Relaxed structures: Pbca HfO2(010) on Pna21 MgSiN2(010)

1 cell of HfO2(010) on 1 of MgSiN2(010), with [100] along [001]; the film is strained by +0.9% and −1.2% in the plane and +0.1% along its normal. The learned potential PET-MAD placed the film on the substrate, for up to three pairs of terminations. DFT then relaxed up to 6 Å on each side of the interface, with the rest of the substrate held and the rest of the film rigid, and the same atoms of each slab alone.

The interface (16 Hf, 12 Mg, 24 N, 32 O and 12 Si atoms), relaxed in r2SCAN+rVV10:
96
Lattice="4.9739 0 0 0 5.2609 0 0 0 51.2" pbc="T T F"
N 2.893 2.103 6.501
Mg 4.916 2.171 6.658
N 0.722 0.272 6.897
Si 2.347 0.647 6.994
N 3.202 4.99 8.125
Mg 2.475 3.116 8.235
Si 4.932 4.886 8.296
N 0.377 3.203 8.478
N 0.383 0.575 9.717
Si 4.906 2.266 9.895
Mg 2.491 0.452 9.959
N 3.179 2.385 10.088
N 0.697 2.888 11.322
Si 2.422 3 11.517
Mg 4.971 4.82 11.5
N 2.87 4.688 11.71
N 2.87 2.057 12.93
Si 2.422 0.37 13.122
Mg 4.971 2.189 13.139
N 0.694 0.257 13.315
N 3.18 5.004 14.547
Mg 2.485 3.072 14.723
Si 4.909 4.891 14.74
N 0.383 3.204 14.932
N 0.383 0.573 16.152
Si 4.909 2.261 16.345
Mg 2.485 0.441 16.362
N 3.18 2.373 16.537
N 0.694 2.888 17.77
Mg 4.971 4.82 17.945
Si 2.422 3 17.962
N 2.87 4.688 18.155
N 2.87 2.057 19.375
Si 2.424 0.368 19.568
Mg 0.001 2.195 19.599
N 0.693 0.255 19.756
N 3.18 5.001 20.992
Mg 2.481 3.072 21.157
Si 4.907 4.903 21.183
N 0.39 3.223 21.423
N 0.389 0.598 22.575
Mg 2.465 0.42 22.827
Si 4.897 2.26 22.821
N 3.161 2.34 22.943
N 0.664 2.89 24.307
Si 2.423 3.009 24.34
Mg 4.923 4.836 24.293
N 2.879 4.631 24.575
O 2.981 2.078 25.617
O 0.526 0.55 25.794
Hf 2.472 0.161 26.482
Hf 0.026 2.369 26.503
O 1.309 3.82 27.355
O 3.786 3.999 27.395
O 3.769 1.268 27.852
O 1.285 1.368 27.953
Hf 2.569 2.803 28.798
Hf 0.069 5.06 28.765
O 4.461 3.263 29.714
O 1.958 4.6 29.699
O 4.442 0.628 30.526
O 1.976 1.976 30.567
Hf 2.558 0.169 31.471
Hf 0.071 2.417 31.472
O 3.762 3.861 32.383
O 1.276 3.985 32.384
O 1.298 1.235 32.857
O 3.784 1.352 32.856
Hf 2.502 2.798 33.769
Hf 0.016 5.049 33.769
O 0.619 3.257 34.7
O 3.105 4.591 34.698
O 0.619 0.626 35.527
O 3.106 1.961 35.528
Hf 2.503 0.168 36.457
Hf 0.016 2.418 36.459
O 1.3 3.863 37.37
O 3.785 3.984 37.37
O 3.763 1.231 37.843
O 1.276 1.354 37.842
Hf 2.558 2.797 38.755
Hf 0.073 5.049 38.756
O 4.438 3.252 39.692
O 1.951 4.596 39.693
O 4.423 0.636 40.519
O 1.935 1.95 40.518
Hf 2.546 0.211 41.457
Hf 0.058 2.374 41.456
O 1.33 3.931 42.293
O 3.816 3.915 42.292
O 1.257 1.179 42.901
O 3.744 1.406 42.9
Hf 2.449 2.946 43.713
Hf 4.936 4.899 43.714
O 0.796 3.394 44.706
O 3.282 4.455 44.703

The strained slab of Pbca HfO2(010) alone (16 Hf and 32 O atoms), relaxed in r2SCAN+rVV10:
48
Lattice="4.9739 0 0 0 5.2609 0 0 0 33.6" pbc="T T F"
O 0.776 0.739 7.238
O 3.263 1.842 7.239
Hf 2.453 0.315 8.201
Hf 4.94 2.266 8.201
O 1.256 3.806 9.027
O 3.742 4.036 9.027
O 1.326 1.301 9.63
O 3.813 1.28 9.63
Hf 2.542 2.835 10.461
Hf 0.055 5.006 10.461
O 4.425 3.26 11.398
O 1.938 4.581 11.398
O 4.443 0.614 12.23
O 1.956 1.966 12.229
Hf 2.554 0.166 13.158
Hf 0.066 2.414 13.158
O 3.758 3.858 14.07
O 1.271 3.982 14.071
O 1.294 1.232 14.543
O 3.78 1.349 14.543
Hf 2.498 2.795 15.455
Hf 0.011 5.047 15.455
O 0.614 3.254 16.387
O 3.1 4.588 16.385
O 0.614 0.624 17.213
O 3.101 1.958 17.214
Hf 2.499 0.166 18.144
Hf 0.011 2.416 18.145
O 1.295 3.861 19.057
O 3.781 3.982 19.057
O 3.758 1.229 19.53
O 1.271 1.352 19.529
Hf 2.554 2.795 20.442
Hf 0.068 5.047 20.442
O 4.434 3.249 21.378
O 1.947 4.593 21.379
O 4.418 0.634 22.206
O 1.93 1.948 22.204
Hf 2.541 0.209 23.143
Hf 0.053 2.372 23.142
O 1.325 3.929 23.979
O 3.811 3.913 23.979
O 1.252 1.177 24.588
O 3.739 1.404 24.586
Hf 2.444 2.944 25.4
Hf 4.931 4.897 25.401
O 0.792 3.392 26.392
O 3.277 4.452 26.389

The interface (16 Hf, 12 Mg, 24 N, 32 O and 12 Si atoms), relaxed in r2SCAN+rVV10:
96
Lattice="4.9739 0 0 0 5.2609 0 0 0 51.2" pbc="T T F"
N 0.668 2.891 6.502
Mg 4.923 4.757 6.658
N 2.91 4.677 6.924
Si 2.206 3.144 6.982
N 2.884 2.048 8.106
Si 2.416 0.367 8.291
Mg 4.939 2.175 8.274
N 0.69 0.256 8.477
N 3.176 5.019 9.73
Mg 2.484 3.079 9.929
Si 4.907 4.893 9.91
N 0.373 3.203 10.103
N 0.381 0.576 11.323
Mg 2.485 0.441 11.537
Si 4.909 2.261 11.52
N 3.18 2.373 11.713
N 0.694 2.888 12.945
Si 2.422 3 13.138
Mg 4.971 4.82 13.121
N 2.87 4.688 13.33
N 2.87 2.057 14.55
Si 2.422 0.37 14.743
Mg 4.971 2.189 14.76
N 0.694 0.257 14.935
N 3.18 5.004 16.168
Mg 2.485 3.072 16.343
Si 4.909 4.891 16.36
N 0.383 3.204 16.553
N 0.383 0.573 17.773
Mg 2.485 0.441 17.982
Si 4.909 2.261 17.965
N 3.18 2.373 18.158
N 0.694 2.888 19.39
Si 2.423 2.997 19.583
Mg 0.003 4.823 19.584
N 2.862 4.688 19.769
N 2.872 2.053 20.99
Si 2.432 0.366 21.186
Mg 4.965 2.188 21.194
N 0.706 0.268 21.425
N 3.201 4.971 22.581
Mg 2.476 3.049 22.81
Si 4.912 4.881 22.841
N 0.378 3.191 22.969
Mg 2.459 0.402 24.326
N 0.385 0.56 24.322
Si 4.836 2.264 24.348
N 3.148 2.251 24.563
O 0.549 3.098 25.624
O 3.061 4.665 25.805
Hf 2.566 2.788 26.502
Hf 0 5 26.498
O 1.335 1.176 27.346
O 3.848 1.352 27.406
O 3.832 3.832 27.94
O 1.305 3.939 27.864
Hf 2.592 0.122 28.76
Hf 0.128 2.38 28.808
O 4.491 0.581 29.713
O 2.014 1.921 29.698
O 2 4.551 30.527
O 4.499 3.205 30.564
Hf 2.6 2.764 31.473
Hf 0.113 5.012 31.473
O 3.804 1.195 32.385
O 1.317 1.319 32.386
O 1.34 3.83 32.858
O 3.826 3.947 32.858
Hf 2.544 0.132 33.771
Hf 0.057 2.383 33.77
O 0.661 0.591 34.702
O 3.146 1.925 34.7
O 0.66 3.221 35.529
O 3.147 4.556 35.53
Hf 2.545 2.763 36.459
Hf 0.057 5.013 36.461
O 1.341 1.197 37.372
O 3.827 1.318 37.372
O 3.804 3.826 37.845
O 1.317 3.949 37.844
Hf 2.6 0.131 38.757
Hf 0.114 2.383 38.757
O 4.48 0.586 39.694
O 1.993 1.93 39.695
O 4.464 3.231 40.521
O 1.976 4.545 40.519
Hf 2.587 2.806 41.459
Hf 0.1 4.969 41.458
O 3.857 1.249 42.294
O 1.371 1.265 42.295
O 1.298 3.774 42.903
O 3.785 4.001 42.901
Hf 2.49 0.28 43.715
Hf 0.003 2.233 43.716
O 0.838 0.728 44.708
O 3.324 1.789 44.704
